Relaxed structures from a DFT study of interstitial H near the interface of amorphous HfO2 on monolayer MoS2

They can include metastable forms and reference structures, such as a clean host or a free molecule. Learned potentials proposed many of the starting structures, and made any amorphous part.

A periodic cell (H9Hf46Mo16O96S32, charge +1), relaxed in HSE06+D3(BJ):
199
Lattice="12.6898 0 0 0 10.9897 0 0 0 19.6023" pbc="T T T"
S 7.559 1.405 1.545
S 5.97 4.141 1.542
S 1.222 6.9 1.542
S 7.558 6.898 1.526
S 10.744 6.89 1.528
S 2.805 9.657 1.547
S 12.336 9.661 1.537
S 1.214 1.4 1.564
S 4.377 1.404 1.553
S 10.747 1.415 1.587
S 2.794 4.141 1.568
S 9.165 4.138 1.559
S 12.328 4.14 1.558
S 4.37 6.91 1.558
S 5.962 9.659 1.559
S 9.152 9.673 1.556
Mo 2.799 0.49 3.099
Mo 5.971 0.492 3.09
Mo 9.139 0.499 3.095
Mo 12.329 0.479 3.106
Mo 1.216 3.229 3.108
Mo 4.391 3.233 3.09
Mo 7.56 3.238 3.079
Mo 10.745 3.248 3.116
Mo 2.803 5.981 3.088
Mo 5.974 5.983 3.068
Mo 9.144 5.986 3.066
Mo 12.329 5.983 3.078
Mo 1.223 8.729 3.079
Mo 4.386 8.736 3.091
Mo 7.549 8.725 3.065
Mo 10.751 8.726 3.058
S 1.211 1.391 4.634
S 4.39 1.405 4.631
S 7.547 1.414 4.629
S 10.723 1.398 4.645
S 2.818 4.153 4.634
S 5.979 4.162 4.612
S 9.136 4.171 4.624
S 12.331 4.176 4.636
S 1.226 6.898 4.62
S 4.398 6.897 4.615
S 7.557 6.902 4.6
S 10.725 6.899 4.592
S 2.801 9.64 4.628
S 5.98 9.643 4.626
S 9.143 9.614 4.568
S 12.326 9.622 4.612
H 9.059 10.091 6.65
H 11.261 7.375 6.933
H 9.017 3.436 7.133
O 2.438 1.933 7.226
O 12.131 7.484 7.329
O 9.318 10.706 7.34
O 12.078 2.613 7.358
H 6.339 5.429 7.431
Hf 10.696 1.275 7.544
O 12.091 10.85 7.548
O 1.627 4.79 7.599
O 6.752 6.294 7.565
O 3.668 6.628 7.641
O 5.347 3.875 7.814
O 4.361 9.777 7.788
O 8.96 2.815 7.874
O 1.943 9.792 7.998
O 5.223 1.073 8.21
Hf 3.216 0.492 8.277
Hf 1.091 2.941 8.288
Hf 3.645 4.763 8.301
O 11.008 5.007 8.35
Hf 12.682 9.204 8.41
O 7.623 8.973 8.474
Hf 0.093 5.822 8.572
Hf 3.276 8.235 8.626
H 0.257 0.646 8.698
Hf 6.635 2.598 8.654
Hf 6.038 10.192 8.814
O 1.308 7.509 9.04
O 7.534 0.656 9.216
O 0.81 1.167 9.343
Hf 7.235 7.044 9.268
O 10.416 0.785 9.434
O 10.76 8.85 9.408
Hf 9.151 10.061 9.405
O 9.133 6.435 9.458
O 2.936 3.197 9.554
O 7.515 4.381 9.563
Hf 9.636 4.416 9.642
O 5.333 8.096 9.565
O 0.559 4.265 9.869
O 3.751 5.519 10.185
O 3.109 0.219 10.283
O 0.478 9.706 10.338
O 12.227 6.557 10.445
O 5.978 2.526 10.504
O 11.124 3.207 10.619
O 3.081 8.289 10.733
O 5.784 10.593 10.728
O 8.49 8.549 10.854
O 8.568 2.638 11.023
Hf 10.25 7.357 10.959
O 6.507 6.213 11.08
Hf 0.904 7.941 11.188
Hf 1.172 0.494 11.269
Hf 10.323 1.576 11.341
Hf 4.643 6.985 11.301
O 8.903 10.931 11.316
Hf 7.13 1.054 11.419
O 10.297 5.356 11.395
Hf 2.985 3.971 11.468
Hf 6.866 4.145 11.565
Hf 12.232 4.675 11.652
Hf 4.066 10.212 11.818
O 1.552 5.397 11.956
O 1.818 2.281 12.088
O 11.687 8.266 12.133
O 12.062 0.742 12.211
O 4.917 4.214 12.294
O 5.222 8.619 12.475
O 2.101 10.219 12.482
Hf 8.309 9.301 12.77
O 4.568 0.626 13.02
O 6.894 2.414 13.031
O 8.214 4.673 13.035
O 9.323 7.4 12.992
O 1.56 7.869 13.029
O 3.806 6.535 13.135
O 7.141 10.86 13.151
O 9.84 1.69 13.313
O 12.352 3.57 13.364
O 9.996 9.828 13.533
O 12.236 6.14 13.642
O 2.82 4.012 13.675
Hf 1.827 6.06 13.989
Hf 11.099 7.941 14.071
Hf 11.215 0.353 14.159
Hf 1.357 2.593 14.156
O 6.059 5.963 14.195
Hf 8.572 3.019 14.293
Hf 5.069 7.76 14.33
Hf 5.931 0.891 14.433
Hf 8.096 6.288 14.4
O 7.223 8.315 14.378
Hf 1.641 9.433 14.398
Hf 4.679 4.476 14.455
O 12.296 9.587 14.539
O 1.727 0.525 14.658
O 3.593 9.092 14.843
O 4.825 2.498 15.133
O 10.044 6.18 15.131
Hf 11.609 4.78 15.177
O 0.977 4.546 15.318
O 12.481 1.757 15.351
O 1.386 7.523 15.37
O 7.556 1.782 15.528
O 10.226 3.277 15.456
O 7.851 4.539 15.511
O 3.464 5.819 15.471
O 5.751 10.298 15.644
O 10.22 0.537 15.822
O 10.006 8.707 15.883
O 2.295 2.577 16.104
O 12.03 6.529 16.421
O 5.279 7.808 16.355
O 7.891 6.948 16.476
O 5.322 4.512 16.588
Hf 7.102 8.907 16.584
O 1.679 9.663 16.635
Hf 1.315 0.709 16.714
Hf 3.928 9.498 16.849
Hf 11.265 2.082 17.043
Hf 4.27 2.44 17.095
Hf 10.224 7.113 17.119
O 11.877 4.072 17.154
Hf 0.867 7.712 17.249
O 8.121 10.518 17.162
O 3.373 0.519 17.291
Hf 1.263 3.97 17.292
Hf 7.239 5.076 17.33
O 12.111 0.12 17.409
Hf 3.835 5.972 17.448
Hf 10.304 10.181 17.361
Hf 7.785 1.548 17.501
O 1.67 5.907 17.85
O 3.096 7.901 17.794
O 5.84 1.557 17.91
O 11.672 8.446 17.939
O 0.586 2.201 18.007
O 3.287 3.982 18.038
O 7.853 3.432 18.125
O 5.685 9.458 18.129
O 9.781 1.27 18.191
O 9.203 5.656 18.222
O 9.042 8.518 18.269
O 5.696 6.074 18.517
H 5.864 10.333 18.494
H 9.57 4.874 18.639
H 5.861 6.832 19.083
H 8.938 8.392 19.213

A periodic cell (H9Hf46Mo16O96S32, net moment 1 μB), relaxed in HSE06+D3(BJ):
199
Lattice="12.6898 0 0 0 10.9897 0 0 0 19.6023" pbc="T T T"
S 7.658 1.394 1.539
S 6.07 4.135 1.549
S 9.268 4.127 1.547
S 1.337 6.88 1.539
S 7.658 6.887 1.529
S 10.853 6.873 1.517
S 2.925 9.649 1.547
S 12.451 9.647 1.519
S 9.259 9.66 1.548
S 1.33 1.392 1.563
S 4.484 1.397 1.562
S 10.855 1.401 1.568
S 2.906 4.131 1.579
S 12.444 4.127 1.552
S 4.479 6.9 1.573
S 6.074 9.647 1.564
Mo 10.864 8.713 3.043
Mo 2.907 0.478 3.104
Mo 6.079 0.482 3.094
Mo 9.248 0.488 3.081
Mo 12.436 0.465 3.092
Mo 1.325 3.217 3.113
Mo 4.498 3.224 3.104
Mo 7.667 3.227 3.073
Mo 10.851 3.235 3.099
Mo 2.911 5.97 3.099
Mo 6.082 5.974 3.08
Mo 9.252 5.974 3.057
Mo 12.437 5.969 3.072
Mo 1.335 8.715 3.066
Mo 4.498 8.726 3.099
Mo 7.663 8.716 3.069
S 1.31 1.375 4.637
S 4.497 1.391 4.641
S 7.662 1.404 4.622
S 10.828 1.389 4.624
S 2.92 4.143 4.647
S 6.094 4.148 4.62
S 9.249 4.157 4.614
S 12.431 4.16 4.632
S 1.325 6.891 4.62
S 4.506 6.888 4.629
S 7.675 6.891 4.604
S 10.832 6.888 4.58
S 2.904 9.626 4.628
S 6.094 9.634 4.633
S 9.269 9.609 4.566
S 12.442 9.605 4.588
H 9.041 10.117 6.675
H 11.264 7.43 6.937
H 8.998 3.411 7.13
O 2.533 2.107 7.224
O 11.857 10.672 7.229
O 12.133 7.521 7.336
O 9.124 10.797 7.348
O 12.053 2.575 7.376
H 6.282 5.434 7.448
Hf 10.701 1.209 7.538
O 1.573 4.769 7.624
O 6.72 6.292 7.551
O 3.622 6.6 7.648
O 5.319 3.885 7.811
O 4.304 9.794 7.803
O 8.936 2.82 7.893
O 1.899 9.753 7.875
O 5.173 1.093 8.242
Hf 3.082 0.515 8.263
Hf 3.577 4.712 8.292
O 10.986 5.031 8.328
Hf 12.653 9.306 8.348
Hf 1.046 2.861 8.355
O 7.547 8.988 8.485
Hf 0.083 5.837 8.568
Hf 3.233 8.227 8.601
Hf 6.581 2.59 8.658
Hf 5.961 10.225 8.845
O 1.269 7.542 9.047
O 1.14 1.019 9.147
O 7.489 0.671 9.257
Hf 7.185 7.06 9.255
O 10.448 0.727 9.434
O 9.086 6.443 9.43
O 10.69 8.844 9.384
Hf 9.093 10.061 9.397
O 2.917 3.213 9.611
O 7.487 4.376 9.568
Hf 9.598 4.433 9.594
O 5.283 8.086 9.557
O 0.507 4.278 9.879
O 3.723 5.516 10.183
O 3.165 0.175 10.283
O 0.4 9.752 10.297
H 12.413 2.202 10.423
O 5.95 2.535 10.525
O 12.213 6.578 10.46
O 11.072 3.218 10.632
O 3.042 8.297 10.723
O 5.77 10.573 10.777
Hf 10.219 7.368 10.925
O 8.446 8.545 10.851
O 8.555 2.624 11.041
Hf 1.138 0.564 11.111
O 6.475 6.215 11.074
Hf 0.863 8.018 11.154
Hf 10.308 1.535 11.345
Hf 4.604 6.989 11.273
O 8.883 10.923 11.317
Hf 7.103 1.056 11.424
O 10.262 5.363 11.357
Hf 2.988 3.969 11.488
Hf 6.856 4.15 11.562
Hf 12.21 4.716 11.663
Hf 4.005 10.207 11.84
O 1.53 5.355 11.979
O 1.827 2.272 12.102
O 11.634 8.289 12.123
O 12.037 0.703 12.235
O 4.916 4.209 12.318
O 2.011 10.236 12.426
O 5.188 8.606 12.477
Hf 8.273 9.294 12.765
O 6.869 2.415 13.048
O 8.202 4.671 13.04
O 9.285 7.396 12.987
O 1.524 7.861 12.999
O 4.527 0.618 13.052
O 3.773 6.522 13.118
O 7.128 10.864 13.167
O 9.816 1.675 13.314
O 12.32 3.565 13.358
O 9.956 9.821 13.543
O 12.192 6.132 13.61
O 2.812 3.999 13.7
Hf 1.812 6.061 13.972
Hf 11.197 0.338 14.149
Hf 1.335 2.578 14.13
Hf 11.064 7.94 14.052
O 6.037 5.958 14.196
Hf 8.55 3.01 14.287
Hf 5.027 7.741 14.314
Hf 1.609 9.444 14.347
Hf 5.906 0.889 14.433
Hf 8.069 6.286 14.397
O 7.189 8.313 14.379
Hf 4.666 4.463 14.455
O 12.268 9.572 14.547
O 1.712 0.52 14.655
O 3.561 9.096 14.815
O 4.811 2.496 15.148
O 10.015 6.174 15.127
Hf 11.586 4.774 15.157
O 12.459 1.744 15.344
O 0.953 4.553 15.304
O 1.368 7.529 15.343
O 10.205 3.272 15.45
O 7.537 1.782 15.538
O 7.827 4.533 15.512
O 3.457 5.834 15.46
O 5.718 10.304 15.656
O 10.196 0.533 15.823
O 9.971 8.704 15.882
O 2.271 2.573 16.098
O 5.245 7.811 16.344
O 12.01 6.534 16.392
O 7.86 6.947 16.477
O 5.3 4.513 16.598
Hf 7.067 8.905 16.571
O 1.659 9.662 16.621
Hf 1.29 0.705 16.702
Hf 3.895 9.499 16.827
Hf 11.241 2.078 17.032
Hf 4.243 2.436 17.099
O 11.853 4.073 17.141
Hf 10.206 7.11 17.107
Hf 0.848 7.715 17.219
O 8.089 10.509 17.176
O 3.347 0.518 17.292
Hf 1.237 3.97 17.273
Hf 7.217 5.073 17.328
O 12.087 0.116 17.411
Hf 3.813 5.975 17.435
Hf 10.28 10.178 17.354
Hf 7.761 1.544 17.505
O 1.647 5.908 17.828
O 3.07 7.902 17.785
O 5.814 1.56 17.921
O 11.659 8.441 17.924
O 0.559 2.202 17.997
O 3.259 3.984 18.032
O 7.827 3.431 18.133
O 5.648 9.443 18.129
O 9.758 1.273 18.191
O 9.189 5.652 18.215
O 9.037 8.51 18.274
O 5.676 6.089 18.511
H 5.833 10.314 18.5
H 9.557 4.864 18.62
H 5.837 6.875 19.038
H 8.943 8.374 19.217

A periodic cell (H9Hf46Mo16O96S32, charge -1), relaxed in HSE06+D3(BJ):
199
Lattice="12.6898 0 0 0 10.9897 0 0 0 19.6023" pbc="T T T"
S 4.396 1.325 1.533
S 7.588 1.319 1.501
S 5.993 4.066 1.52
S 9.198 4.063 1.526
S 12.37 4.063 1.539
S 1.257 6.819 1.535
S 7.588 6.821 1.516
S 10.783 6.814 1.514
S 2.839 9.574 1.54
S 5.996 9.557 1.543
S 9.187 9.581 1.548
S 12.372 9.58 1.527
S 1.246 1.319 1.555
S 10.786 1.331 1.554
S 2.822 4.062 1.56
S 4.398 6.824 1.553
Mo 7.591 3.151 3.041
Mo 9.179 5.908 3.043
Mo 2.828 0.407 3.09
Mo 5.999 0.405 3.051
Mo 9.172 0.42 3.058
Mo 12.357 0.402 3.092
Mo 1.248 3.146 3.1
Mo 4.421 3.152 3.076
Mo 10.776 3.165 3.08
Mo 2.833 5.898 3.085
Mo 6.008 5.9 3.058
Mo 12.361 5.902 3.065
Mo 1.255 8.648 3.07
Mo 7.586 8.644 3.061
Mo 10.788 8.646 3.05
Mo 4.419 8.651 3.083
S 1.237 1.309 4.632
S 4.429 1.32 4.613
S 7.572 1.318 4.572
S 10.741 1.329 4.613
S 2.849 4.068 4.628
S 6.021 4.069 4.592
S 9.169 4.086 4.584
S 12.353 4.089 4.618
S 1.252 6.817 4.614
S 4.433 6.811 4.612
S 7.597 6.816 4.589
S 10.758 6.816 4.583
S 12.362 9.549 4.601
S 2.833 9.558 4.621
S 6.013 9.57 4.611
S 9.187 9.551 4.565
H 9.229 10.061 6.729
H 8.379 3.268 6.765
H 11.332 7.488 6.944
O 2.441 2.09 7.211
O 8.217 2.435 7.22
O 12.023 2.557 7.254
O 12.195 7.62 7.344
O 11.78 10.809 7.314
O 9.14 10.759 7.379
H 6.282 5.457 7.459
Hf 10.498 1.381 7.602
O 1.582 4.814 7.604
O 6.745 6.306 7.551
O 3.604 6.676 7.675
O 5.292 3.962 7.792
O 4.285 9.858 7.832
O 1.878 9.876 7.945
O 5.148 1.12 8.242
Hf 3.064 0.597 8.33
Hf 0.955 2.913 8.282
Hf 3.561 4.771 8.312
O 11.068 5.146 8.366
Hf 12.599 9.445 8.363
O 7.555 9.01 8.497
Hf 6.554 2.61 8.552
Hf 0.151 5.93 8.609
Hf 3.229 8.301 8.632
H 9.946 2.867 8.691
Hf 5.971 10.251 8.849
O 1.298 7.63 9.098
Hf 7.228 7.098 9.236
O 7.501 0.672 9.281
O 1.057 1.217 9.31
O 10.715 8.853 9.413
Hf 9.11 10.078 9.432
O 10.466 0.69 9.489
O 7.636 4.281 9.5
O 9.112 6.483 9.468
O 2.987 3.233 9.595
O 5.305 8.122 9.561
Hf 9.729 4.471 9.662
O 0.565 4.32 9.869
O 3.705 5.568 10.2
O 3.153 0.219 10.338
O 0.402 9.834 10.327
O 6.001 2.558 10.517
O 12.281 6.618 10.518
O 11.195 3.238 10.752
O 3.087 8.347 10.758
O 5.754 10.606 10.775
Hf 10.257 7.4 10.947
O 8.465 8.563 10.879
O 6.497 6.181 10.994
Hf 1.175 0.592 11.188
O 8.584 2.652 11.153
Hf 0.89 8.105 11.176
Hf 10.328 1.595 11.334
Hf 4.648 7.008 11.267
Hf 7.118 1.079 11.413
O 10.338 5.415 11.419
O 8.888 10.939 11.35
Hf 3.036 3.976 11.478
Hf 6.915 4.139 11.51
Hf 12.28 4.729 11.682
Hf 4.035 10.211 11.861
O 1.588 5.34 12.017
O 1.846 2.319 12.13
O 11.666 8.344 12.148
O 12.078 0.797 12.231
O 4.961 4.238 12.306
O 5.244 8.616 12.483
O 2.032 10.221 12.453
Hf 8.312 9.338 12.779
O 8.226 4.702 13.036
O 9.325 7.432 13.009
O 1.558 7.874 13.022
O 4.519 0.621 13.093
O 6.875 2.433 13.072
O 3.817 6.549 13.117
O 7.12 10.875 13.16
O 9.861 1.691 13.338
O 12.378 3.611 13.425
O 9.996 9.861 13.565
O 2.874 4.016 13.727
O 12.25 6.176 13.658
Hf 1.862 6.079 13.983
Hf 11.241 0.378 14.145
Hf 11.106 7.97 14.065
Hf 1.383 2.618 14.161
O 6.088 5.989 14.195
Hf 8.588 3.031 14.266
Hf 5.064 7.754 14.323
Hf 5.933 0.916 14.433
Hf 4.725 4.481 14.44
Hf 8.117 6.307 14.398
O 7.231 8.344 14.4
Hf 1.645 9.454 14.377
O 12.309 9.602 14.563
O 1.751 0.54 14.671
O 3.603 9.115 14.828
O 10.065 6.2 15.143
O 4.848 2.523 15.162
Hf 11.637 4.798 15.176
O 1.015 4.585 15.343
O 12.509 1.769 15.37
O 1.413 7.547 15.373
O 7.583 1.804 15.536
O 10.242 3.299 15.462
O 7.875 4.554 15.511
O 3.527 5.876 15.458
O 5.757 10.334 15.671
O 10.254 0.555 15.832
O 10.02 8.725 15.892
O 2.316 2.593 16.127
O 12.057 6.541 16.444
O 5.293 7.834 16.357
O 7.906 6.967 16.485
O 5.352 4.536 16.604
Hf 7.113 8.928 16.566
O 1.701 9.685 16.644
Hf 1.331 0.728 16.719
Hf 3.945 9.527 16.836
Hf 11.283 2.103 17.041
Hf 4.289 2.462 17.108
Hf 10.249 7.131 17.12
O 11.899 4.088 17.163
Hf 0.893 7.735 17.243
O 8.137 10.533 17.174
O 3.393 0.541 17.307
Hf 1.285 3.993 17.302
Hf 7.263 5.093 17.323
O 12.131 0.143 17.437
Hf 3.868 6.006 17.436
Hf 10.327 10.2 17.356
Hf 7.805 1.567 17.498
O 3.123 7.929 17.799
O 5.86 1.58 17.928
O 1.705 5.933 17.853
O 11.699 8.472 17.938
O 0.609 2.224 18.023
O 3.316 4.014 18.043
O 7.869 3.452 18.134
O 5.697 9.48 18.133
O 9.795 1.299 18.195
O 9.233 5.669 18.224
O 9.076 8.531 18.275
O 5.727 6.117 18.516
H 5.88 10.364 18.476
H 9.601 4.875 18.616
H 5.895 6.913 19.025
H 8.982 8.423 19.222
